Relaxed crystal structures

Y3ThN4 (Cmmm), relaxed in r2SCAN:
{"group": "Cmmm", "cell": {"a": 7.036, "b": 9.931, "c": 3.524}, "sites": [["Y", "2a", 0, 0, 0], ["Y", "4f", 0.25, 0.25, 0.5], ["Th", "2b", 0.5, 0, 0], ["N", "4h", 0.2476, 0, 0.5], ["N", "4i", 0, 0.2502, 0]]}

Y4TaN5 (I4), relaxed in r2SCAN:
{"group": "I4", "cell": {"a": 7.504, "c": 4.861}, "sites": [["Y", "8c", 0.1013, 0.3013, 0], ["Ta", "2a", 0, 0, 0.4609], ["N", "2a", 0, 0, 0.0496], ["N", "8c", 0.0927, 0.2769, 0.4968]]}

YThN2 (P4/mmm), relaxed in r2SCAN:
{"group": "P4/mmm", "cell": {"a": 3.582, "c": 5.021}, "sites": [["Y", "1a", 0, 0, 0], ["Th", "1d", 0.5, 0.5, 0.5], ["N", "1b", 0, 0, 0.5], ["N", "1c", 0.5, 0.5, 0]]}

Y3TaN4 (Cmmm), relaxed in r2SCAN:
{"group": "Cmmm", "cell": {"a": 6.725, "b": 9.443, "c": 3.333}, "sites": [["Y", "2a", 0, 0, 0], ["Y", "4f", 0.25, 0.25, 0.5], ["Ta", "2b", 0.5, 0, 0], ["N", "4h", 0.2725, 0, 0.5], ["N", "4i", 0, 0.2668, 0]]}

YTaN2 (Pnma), relaxed in r2SCAN:
{"group": "Pnma", "cell": {"a": 5.65, "b": 3.228, "c": 11.004}, "sites": [["Y", "4c", 0.0891, 0.25, 0.1361], ["Ta", "4c", 0.4196, 0.25, 0.8854], ["N", "4c", 0.1625, 0.25, 0.758], ["N", "4c", 0.2407, 0.25, 0.4971]]}

LaYN2 (P4/mmm), relaxed in r2SCAN:
{"group": "P4/mmm", "cell": {"a": 3.622, "c": 5.116}, "sites": [["Y", "1a", 0, 0, 0], ["La", "1d", 0.5, 0.5, 0.5], ["N", "1b", 0, 0, 0.5], ["N", "1c", 0.5, 0.5, 0]]}
